Relaxed surfaces of Ag2InAlO4 (P-3m1)

Miller indices refer to the conventional cell with roughly a = 3.1 Å, c = 12.7 Å. A slab's termination, or an adsorbate's site, needn't be the most stable one. Unless it was free, the lattice is the bulk crystal's, which may come from another functional.

A (10-10) slab (8 Ag, 4 Al, 4 In and 16 O atoms), relaxed in r2SCAN:
32
Lattice="3.0711 0 0 0 12.5566 0 0 0 24.1521" pbc="T T F"
O 0 11.402 6.822
Ag 0 9.328 7.235
O 0 7.252 7.638
In 1.536 12.396 7.764
Al 1.536 6.563 8.445
O 0 1.139 8.63
Ag 0 3.249 9.002
O 0 5.381 9.156
O 1.536 11.474 9.718
Ag 1.536 9.386 9.914
O 1.536 7.279 10.109
In 0 0.077 10.626
Al 0 6.269 10.856
O 1.536 1.144 11.645
Ag 1.536 3.241 11.637
O 1.536 5.346 11.647
O 0 7.211 12.505
Ag 0 9.315 12.515
O 0 11.412 12.507
Al 1.536 6.287 13.296
In 1.536 12.479 13.526
O 0 5.278 14.043
Ag 0 3.171 14.238
O 0 1.083 14.434
O 1.536 7.176 14.996
Ag 1.536 9.308 15.15
O 1.536 11.417 15.522
Al 0 5.994 15.707
In 0 0.161 16.388
O 1.536 5.304 16.514
Ag 1.536 3.229 16.917
O 1.536 1.155 17.33

A (11-20) slab (14 Ag, 7 Al, 7 In and 28 O atoms), relaxed in r2SCAN:
56
Lattice="5.3193 0 0 0 12.5566 0 0 0 23.6133" pbc="T T F"
O 1.64 1.168 6.817
O 3.68 11.388 6.817
In 0 0 6.89
Ag 1.572 3.272 7.265
Ag 3.747 9.284 7.265
O 1.516 5.396 7.519
O 3.804 7.161 7.519
Al 0 6.278 7.838
In 2.66 0 8.381
O 4.431 1.138 8.487
O 0.889 11.419 8.487
Ag 4.387 3.195 8.803
Al 2.66 6.278 8.848
Ag 0.933 9.361 8.803
O 4.392 5.281 9.026
O 0.927 7.275 9.026
In 0 0 10.148
O 1.81 1.118 10.127
O 3.51 11.439 10.127
Ag 1.771 3.226 10.274
Ag 3.548 9.331 10.274
O 1.78 5.343 10.367
Al 0 6.278 10.445
O 3.54 7.214 10.367
In 2.66 0 11.807
O 4.472 1.127 11.807
Ag 4.445 3.222 11.807
O 4.448 5.333 11.807
Al 2.66 6.278 11.807
O 0.871 7.223 11.807
Ag 0.874 9.334 11.807
O 0.848 11.43 11.807
O 1.78 5.343 13.246
Al 0 6.278 13.169
O 3.54 7.214 13.246
Ag 1.771 3.226 13.339
Ag 3.548 9.331 13.339
In 0 0 13.466
O 1.81 1.118 13.486
O 3.51 11.439 13.486
O 4.392 5.281 14.587
O 0.927 7.275 14.587
Ag 4.387 3.195 14.811
Al 2.66 6.278 14.765
Ag 0.933 9.361 14.811
O 4.431 1.138 15.126
O 0.889 11.419 15.126
In 2.66 0 15.232
Al 0 6.278 15.775
O 1.516 5.396 16.095
O 3.804 7.161 16.095
Ag 1.572 3.272 16.349
Ag 3.747 9.284 16.349
In 0 0 16.723
O 1.64 1.168 16.797
O 3.68 11.388 16.797
